Relaxed structures from a DFT study of interstitial F at the 30° Shockley partial in Si (Fd-3m)

They can include metastable forms and reference structures, such as a clean host or a free molecule. Learned potentials proposed many of the starting structures, and made any amorphous part.

The defect in the dipole's cell (FSi576, charge +1), relaxed in r2SCAN:
577
Lattice="20.5541 -18.8822 0.9265 19.5229 18.8822 -0.7957 0 0 15.3992" pbc="T T T"
Si 11.994 9.03 -0.313
Si 27.569 9.826 -0.268
Si 16.501 5.89 -0.15
Si 25.381 6.676 -0.183
Si 25.364 9.024 -0.187
Si 14.235 9.808 -0.195
Si 14.266 12.175 -0.172
Si 21.015 2.745 -0.054
Si 16.549 3.534 -0.088
Si 23.221 3.538 -0.084
Si 23.171 5.889 -0.131
Si 18.726 6.669 -0.124
Si 18.71 9.025 -0.134
Si 20.933 9.808 -0.133
Si 20.944 12.164 -0.101
Si 16.507 12.952 -0.106
Si 23.163 12.951 -0.131
Si 23.199 15.307 -0.063
Si 16.561 15.311 -0.028
Si 18.805 16.108 -0.008
Si 12.379 -0.41 0.137
Si 14.55 0.39 0.063
Si 30.343 -3.456 0.317
Si 12.423 -2.777 0.262
Si 10.29 -6.034 0.433
Si 10.286 -3.725 0.435
Si 30.311 -5.843 0.502
Si 8.051 -6.725 0.554
Si 5.882 -2.772 0.671
Si 32.593 -2.705 0.846
Si 5.953 -0.391 0.849
Si 3.789 0.411 0.943
Si 39.552 -0.406 1.071
Si 37.361 0.399 1.124
Si 4.064 2.766 1.163
Si 6.333 3.531 1.243
Si 32.822 -0.368 1.279
Si 6.376 5.896 1.318
Si 33.115 3.609 1.43
Si 33.132 5.949 1.476
Si 8.626 6.648 1.519
Si 30.904 2.878 1.639
Si 28.701 6.719 1.603
Si 28.689 9.057 1.628
Si 10.874 9.842 1.583
Si 9.186 -0.623 1.715
Si 10.949 2.695 1.679
Si 13.138 5.88 1.681
Si 26.504 5.904 1.731
Si 15.361 9.029 1.742
Si 24.255 9.803 1.748
Si 28.883 -2.55 1.842
Si 28.764 -0.231 1.828
Si 24.344 2.755 1.841
Si 13.173 3.517 1.76
Si 26.542 3.551 1.775
Si 19.843 5.884 1.809
Si 15.368 6.668 1.76
Si 22.059 6.668 1.796
Si 22.04 9.02 1.788
Si 17.593 9.809 1.788
Si 17.613 12.168 1.82
Si 24.257 12.151 1.775
Si 19.842 12.954 1.833
Si 24.464 0.402 1.92
Si 17.678 2.747 1.858
Si 19.894 3.53 1.861
Si 19.894 15.31 1.906
Si 22.118 16.108 1.886
Si 15.594 -0.398 2.037
Si 22.263 -0.396 1.965
Si 11.246 0.369 2.034
Si 17.799 0.394 1.997
Si 17.964 -16.114 2.097
Si 20.19 -15.318 2.079
Si 20.238 -12.96 2.149
Si 20.174 -3.534 2.106
Si 15.724 -2.752 2.123
Si 22.39 -2.748 2.109
Si 15.821 -12.156 2.202
Si 22.469 -12.178 2.166
Si 15.821 -9.807 2.226
Si 22.483 -9.818 2.194
Si 18.037 -9.025 2.189
Si 24.717 -9.041 2.242
Si 18.013 -6.672 2.175
Si 24.703 -6.679 2.22
Si 13.571 -5.904 2.239
Si 20.23 -5.888 2.165
Si 13.527 -3.551 2.189
Si 26.801 -3.54 2.172
Si 30.885 0.612 2.241
Si 11.389 -9.064 2.345
Si 26.941 -5.9 2.292
Si 9.171 -2.883 2.326
Si 29.2 -9.85 2.402
Si 11.376 -6.726 2.368
Si 31.465 -6.652 2.463
Si 6.945 -5.955 2.498
Si 6.963 -3.616 2.546
Si 33.713 -5.91 2.676
Si 7.258 0.367 2.697
Si 33.741 -3.549 2.757
Si 36.013 -2.771 2.83
Si 2.717 -0.405 2.861
Si 0.527 0.401 2.915
Si 36.29 -0.416 3.043
Si 34.123 0.38 3.136
Si 7.477 2.707 3.151
F 29.942 -2.762 3.283
Si 34.196 2.764 3.308
Si 32.028 6.717 3.421
Si 9.747 3.433 3.535
Si 29.794 3.715 3.535
Si 9.753 5.825 3.477
Si 29.788 6.025 3.538
Si 11.997 9.029 3.537
Si 11.988 6.647 3.579
Si 27.583 9.812 3.581
Si 14.317 2.737 3.726
Si 27.655 2.772 3.7
Si 16.495 5.885 3.7
Si 23.182 5.887 3.718
Si 18.721 6.667 3.726
Si 25.392 6.679 3.665
Si 18.709 9.024 3.714
Si 25.369 9.028 3.661
Si 14.236 9.808 3.658
Si 20.932 9.809 3.716
Si 14.266 12.176 3.689
Si 20.95 12.166 3.746
Si 23.171 12.953 3.717
Si 27.682 0.397 3.818
Si 21.023 2.746 3.794
Si 16.542 3.528 3.763
Si 23.231 3.534 3.767
Si 16.505 12.954 3.75
Si 16.557 15.313 3.829
Si 23.219 15.31 3.781
Si 18.796 16.108 3.844
Si 18.952 -0.393 3.912
Si 25.508 -0.386 3.895
Si 14.437 0.387 3.944
Si 21.156 0.393 3.889
Si 21.276 -16.113 3.997
Si 16.882 -15.315 4.045
Si 23.518 -15.32 4.022
Si 16.846 -3.538 4.047
Si 19.053 -2.747 4.02
Si 12.224 -0.427 4.044
Si 16.916 -12.957 4.109
Si 23.574 -12.961 4.095
Si 19.136 -12.172 4.083
Si 19.143 -9.815 4.111
Si 21.368 -9.033 4.116
Si 21.347 -6.676 4.099
Si 16.901 -5.891 4.101
Si 23.574 -5.897 4.129
Si 23.522 -3.541 4.058
Si 12.415 -2.773 4.119
Si 25.741 -2.728 4.104
Si 25.818 -12.188 4.161
Si 12.509 -9.834 4.241
Si 25.841 -9.82 4.182
Si 14.713 -9.028 4.161
Si 14.692 -6.679 4.152
Si 28.084 -9.045 4.3
Si 28.084 -6.662 4.262
Si 10.246 -5.913 4.29
Si 10.226 -3.553 4.298
Si 8.048 -6.724 4.405
Si 30.355 -5.932 4.399
Si 5.921 -2.79 4.513
Si 6.132 -0.428 4.635
Si 30.583 -3.617 4.734
Si 3.925 0.393 4.745
Si 30.934 0.603 4.697
Si 32.778 -2.748 4.772
Si 32.99 -0.391 5.049
Si 39.495 -0.406 4.96
Si 37.301 0.397 5.027
Si 4.083 2.757 5.003
Si 6.346 3.519 5.077
Si 6.384 5.887 5.16
Si 33.134 3.612 5.254
Si 33.139 5.95 5.322
Si 30.934 2.857 5.364
Si 8.631 6.642 5.364
Si 10.921 2.681 5.543
Si 13.128 5.868 5.535
Si 28.697 6.722 5.5
Si 28.689 9.059 5.501
Si 10.887 9.808 5.452
Si 13.157 3.501 5.614
Si 26.54 3.548 5.624
Si 26.5 5.901 5.584
Si 15.362 6.659 5.61
Si 22.061 6.667 5.642
Si 15.361 9.021 5.592
Si 22.039 9.019 5.635
Si 17.593 9.804 5.637
Si 24.253 9.801 5.597
Si 24.252 12.148 5.629
Si 28.992 -0.364 5.667
Si 17.682 2.747 5.704
Si 24.342 2.75 5.7
Si 19.897 3.531 5.708
Si 19.845 5.885 5.655
Si 17.619 12.162 5.669
Si 19.847 12.953 5.68
Si 19.901 15.31 5.75
Si 22.128 16.11 5.725
Si 15.629 -0.399 5.841
Si 22.241 -0.399 5.845
Si 17.825 0.395 5.817
Si 24.436 0.397 5.823
Si 20.183 -15.317 5.936
Si 17.954 -16.115 5.956
Si 20.234 -12.96 6.002
Si 15.826 -12.155 6.048
Si 22.465 -12.174 6.019
Si 22.484 -9.814 6.045
Si 18.037 -9.025 6.041
Si 18.011 -6.672 6.029
Si 20.228 -5.89 6.017
Si 13.532 -3.555 6.036
Si 20.172 -3.536 5.957
Si 15.729 -2.753 5.964
Si 22.387 -2.751 5.962
Si 11.087 0.349 5.983
Si 15.822 -9.806 6.077
Si 24.719 -9.037 6.095
Si 24.708 -6.674 6.07
Si 13.576 -5.907 6.081
Si 26.913 -3.525 6.063
Si 11.389 -9.067 6.17
Si 11.379 -6.73 6.168
Si 26.944 -5.889 6.156
Si 29.137 -2.682 6.25
Si 29.203 -9.857 6.256
Si 9.144 -2.873 6.303
Si 31.479 -6.7 6.373
Si 6.939 -5.958 6.352
Si 6.945 -3.621 6.424
Si 33.721 -5.919 6.548
Si 33.83 -3.558 6.696
Si 36.06 -2.766 6.719
Si 2.779 -0.403 6.658
Si 0.587 0.4 6.725
Si 7.09 0.395 6.65
Si 36.163 -0.397 6.945
Si 9.14 -0.62 6.959
Si 7.447 2.724 7.021
Si 33.956 0.429 7.056
Si 34.163 2.79 7.168
Si 9.746 5.827 7.333
Si 32.03 6.717 7.268
Si 9.731 3.439 7.392
Si 29.852 3.542 7.368
Si 29.832 5.904 7.378
Si 11.988 6.636 7.437
Si 12.004 9.01 7.401
Si 27.568 9.826 7.43
Si 27.661 2.764 7.538
Si 16.501 5.889 7.55
Si 25.382 6.674 7.513
Si 25.363 9.023 7.51
Si 14.243 9.796 7.512
Si 14.279 12.16 7.546
Si 27.846 0.415 7.609
Si 14.329 2.737 7.572
Si 21.016 2.744 7.645
Si 16.548 3.533 7.61
Si 23.223 3.535 7.617
Si 23.172 5.887 7.568
Si 18.725 6.669 7.575
Si 18.71 9.025 7.565
Si 20.932 9.809 7.566
Si 20.944 12.164 7.599
Si 16.517 12.947 7.6
Si 23.162 12.953 7.568
Si 23.197 15.308 7.636
Si 25.632 -0.395 7.716
Si 16.6 15.304 7.694
Si 18.83 16.107 7.702
Si 21.289 -16.114 7.84
Si 12.377 -0.41 7.835
Si 18.91 -0.396 7.773
Si 14.549 0.39 7.761
Si 21.113 0.391 7.75
Si 16.866 -15.314 7.901
Si 23.53 -15.323 7.862
Si 23.58 -12.964 7.938
Si 19.132 -12.172 7.935
Si 21.35 -6.675 7.948
Si 16.838 -3.536 7.898
Si 23.525 -3.536 7.904
Si 19.045 -2.748 7.869
Si 25.75 -2.744 7.943
Si 16.909 -12.957 7.962
Si 25.823 -12.195 8.005
Si 19.144 -9.815 7.961
Si 25.844 -9.826 8.03
Si 14.707 -9.033 8.011
Si 21.368 -9.032 7.966
Si 14.681 -6.683 8.004
Si 16.891 -5.89 7.952
Si 23.576 -5.893 7.977
Si 12.421 -2.778 7.96
Si 12.494 -9.819 8.091
Si 28.089 -6.667 8.11
Si 10.29 -6.034 8.132
Si 10.284 -3.726 8.133
Si 28.084 -9.047 8.152
Si 30.327 -5.851 8.228
Si 30.355 -3.459 8.206
Si 8.05 -6.724 8.252
Si 5.88 -2.772 8.37
Si 5.952 -0.391 8.549
Si 32.625 -2.714 8.562
Si 3.788 0.41 8.642
Si 39.557 -0.406 8.773
Si 37.368 0.402 8.828
Si 4.064 2.765 8.863
Si 6.332 3.529 8.943
Si 32.831 -0.37 8.99
Si 6.376 5.894 9.019
Si 33.117 3.613 9.132
Si 33.134 5.951 9.176
Si 8.626 6.644 9.22
Si 30.908 2.878 9.341
Si 28.701 6.719 9.299
Si 28.689 9.057 9.325
Si 10.879 9.83 9.289
Si 9.185 -0.624 9.414
Si 10.949 2.694 9.379
Si 13.14 5.873 9.387
Si 26.505 5.901 9.424
Si 15.365 9.023 9.449
Si 24.253 9.806 9.443
Si 24.347 2.749 9.539
Si 13.174 3.512 9.462
Si 26.545 3.547 9.467
Si 19.842 5.884 9.507
Si 15.37 6.663 9.463
Si 22.058 6.669 9.493
Si 22.039 9.021 9.486
Si 17.595 9.806 9.491
Si 17.618 12.164 9.527
Si 24.257 12.153 9.473
Si 19.845 12.952 9.537
Si 28.835 -0.374 9.621
Si 24.471 0.395 9.621
Si 17.676 2.747 9.557
Si 19.892 3.53 9.559
Si 19.905 15.309 9.617
Si 22.125 16.108 9.592
Si 15.592 -0.398 9.735
Si 22.267 -0.398 9.663
Si 11.245 0.367 9.733
Si 17.796 0.394 9.694
Si 17.967 -16.112 9.799
Si 20.192 -15.317 9.78
Si 20.24 -12.96 9.849
Si 20.171 -3.534 9.803
Si 15.722 -2.752 9.82
Si 22.387 -2.75 9.805
Si 15.822 -12.155 9.902
Si 22.469 -12.177 9.866
Si 15.821 -9.806 9.926
Si 22.484 -9.818 9.894
Si 18.037 -9.025 9.888
Si 24.717 -9.041 9.942
Si 18.012 -6.672 9.874
Si 24.704 -6.679 9.918
Si 13.57 -5.904 9.938
Si 20.229 -5.889 9.864
Si 13.525 -3.551 9.886
Si 26.899 -3.529 9.908
Si 11.388 -9.064 10.044
Si 26.936 -5.891 10
Si 9.171 -2.883 10.025
Si 29.12 -2.697 10.015
Si 30.894 0.619 9.952
Si 29.202 -9.856 10.105
Si 11.376 -6.726 10.067
Si 31.46 -6.67 10.182
Si 6.945 -5.954 10.197
Si 6.963 -3.616 10.246
Si 33.707 -5.91 10.377
Si 7.257 0.366 10.397
Si 33.761 -3.545 10.466
Si 36.028 -2.773 10.534
Si 2.719 -0.405 10.562
Si 0.529 0.402 10.617
Si 36.295 -0.417 10.746
Si 34.131 0.387 10.838
Si 7.477 2.706 10.851
Si 34.201 2.768 11.008
Si 32.028 6.72 11.12
Si 9.747 3.432 11.236
Si 29.791 3.723 11.23
Si 9.753 5.823 11.178
Si 29.788 6.03 11.235
Si 11.997 9.024 11.241
Si 11.989 6.644 11.282
Si 27.583 9.813 11.279
Si 14.317 2.736 11.428
Si 27.65 2.782 11.393
Si 16.497 5.883 11.403
Si 23.18 5.889 11.414
Si 18.722 6.666 11.427
Si 25.387 6.688 11.352
Si 18.711 9.022 11.416
Si 25.367 9.034 11.355
Si 14.234 9.811 11.359
Si 20.934 9.808 11.417
Si 14.259 12.18 11.389
Si 20.952 12.164 11.448
Si 23.173 12.952 11.418
Si 27.685 0.414 11.506
Si 21.021 2.747 11.49
Si 16.543 3.526 11.464
Si 23.227 3.536 11.459
Si 16.501 12.953 11.451
Si 16.555 15.312 11.535
Si 23.224 15.309 11.486
Si 18.795 16.107 11.55
Si 18.948 -0.393 11.609
Si 25.516 -0.393 11.594
Si 14.437 0.386 11.645
Si 21.15 0.395 11.582
Si 21.277 -16.113 11.698
Si 16.885 -15.311 11.746
Si 23.519 -15.32 11.722
Si 16.842 -3.538 11.744
Si 19.047 -2.747 11.715
Si 12.224 -0.428 11.743
Si 16.917 -12.955 11.809
Si 23.575 -12.961 11.794
Si 19.137 -12.17 11.783
Si 19.143 -9.814 11.81
Si 21.367 -9.033 11.814
Si 21.344 -6.677 11.797
Si 16.901 -5.89 11.8
Si 23.569 -5.897 11.824
Si 23.512 -3.541 11.751
Si 12.416 -2.773 11.818
Si 25.728 -2.741 11.783
Si 25.817 -12.188 11.86
Si 12.509 -9.831 11.94
Si 25.842 -9.821 11.881
Si 14.713 -9.027 11.86
Si 14.692 -6.678 11.851
Si 28.091 -6.663 11.949
Si 28.082 -9.043 11.999
Si 10.247 -5.913 11.989
Si 10.226 -3.553 11.997
Si 30.353 -3.454 11.966
Si 8.049 -6.723 12.104
Si 30.329 -5.843 12.057
Si 5.924 -2.79 12.215
Si 6.133 -0.428 12.336
Si 32.632 -2.731 12.376
Si 3.926 0.393 12.447
Si 30.936 0.621 12.404
Si 32.983 -0.399 12.731
Si 39.496 -0.406 12.662
Si 37.303 0.398 12.728
Si 4.083 2.757 12.703
Si 6.346 3.52 12.776
Si 6.384 5.888 12.859
Si 33.133 3.618 12.951
Si 33.14 5.954 13.021
Si 30.932 2.872 13.061
Si 8.63 6.644 13.064
Si 10.874 9.838 13.134
Si 10.921 2.681 13.244
Si 13.128 5.869 13.237
Si 28.696 6.727 13.198
Si 28.689 9.063 13.2
Si 13.158 3.501 13.316
Si 26.522 3.583 13.298
Si 26.492 5.926 13.274
Si 15.362 6.661 13.311
Si 22.062 6.667 13.341
Si 15.359 9.023 13.292
Si 22.04 9.019 13.336
Si 17.592 9.804 13.337
Si 24.255 9.799 13.296
Si 24.254 12.147 13.33
Si 28.977 -0.336 13.355
Si 17.683 2.747 13.405
Si 24.335 2.758 13.393
Si 19.898 3.531 13.407
Si 19.846 5.884 13.356
Si 17.617 12.163 13.367
Si 19.846 12.952 13.381
Si 22.127 16.109 13.428
Si 15.629 -0.399 13.541
Si 22.23 -0.396 13.538
Si 17.824 0.395 13.517
Si 24.421 0.404 13.504
Si 19.899 15.31 13.452
Si 20.183 -15.317 13.636
Si 22.368 -2.748 13.647
Si 17.955 -16.114 13.656
Si 20.235 -12.959 13.702
Si 15.826 -12.152 13.747
Si 22.465 -12.173 13.719
Si 22.484 -9.814 13.744
Si 18.037 -9.024 13.74
Si 18.01 -6.672 13.728
Si 20.227 -5.89 13.716
Si 13.533 -3.554 13.737
Si 20.159 -3.536 13.652
Si 26.898 -3.514 13.736
Si 15.73 -2.752 13.664
Si 11.088 0.349 13.684
Si 15.822 -9.804 13.776
Si 24.717 -9.035 13.792
Si 24.707 -6.672 13.764
Si 13.576 -5.906 13.781
Si 26.94 -5.88 13.837
Si 29.126 -2.674 13.764
Si 11.389 -9.065 13.869
Si 11.38 -6.729 13.868
Si 29.201 -9.855 13.95
Si 31.449 -6.662 14.023
Si 9.147 -2.873 14.004
Si 6.94 -5.958 14.053
Si 6.948 -3.621 14.125
Si 33.693 -5.901 14.232
Si 33.732 -3.533 14.323
Si 35.996 -2.764 14.392
Si 2.78 -0.403 14.359
Si 0.587 0.4 14.425
Si 7.091 0.396 14.351
Si 36.155 -0.4 14.638
Si 9.141 -0.62 14.66
Si 33.948 0.425 14.74
Si 7.448 2.725 14.721
Si 34.159 2.787 14.863
Si 9.745 5.831 15.031
Si 32.031 6.721 14.967
Si 9.732 3.442 15.092
Si 29.849 3.554 15.065
Si 29.832 5.914 15.078
Si 11.983 6.649 15.132
Si 27.79 0.504 15.235
Si 27.637 2.831 15.212
Si 14.33 2.737 15.272
Si 25.608 -0.374 15.401
Si 21.11 0.392 15.448
Si 21.289 -16.114 15.54
Si 18.908 -0.395 15.473
Si 16.862 -15.315 15.599
Si 23.53 -15.322 15.562
Si 23.58 -12.963 15.638
Si 19.131 -12.172 15.635
Si 21.35 -6.674 15.648
Si 16.838 -3.536 15.599
Si 23.495 -3.535 15.587
Si 19.045 -2.748 15.571
Si 25.706 -2.729 15.595
Si 16.908 -12.957 15.661
Si 25.822 -12.194 15.704
Si 19.143 -9.815 15.661
Si 25.841 -9.825 15.727
Si 14.708 -9.031 15.711
Si 21.368 -9.032 15.665
Si 14.682 -6.681 15.704
Si 16.892 -5.89 15.652
Si 23.577 -5.892 15.673
Si 12.495 -9.815 15.791
Si 28.08 -9.045 15.846
Si 28.08 -6.665 15.79
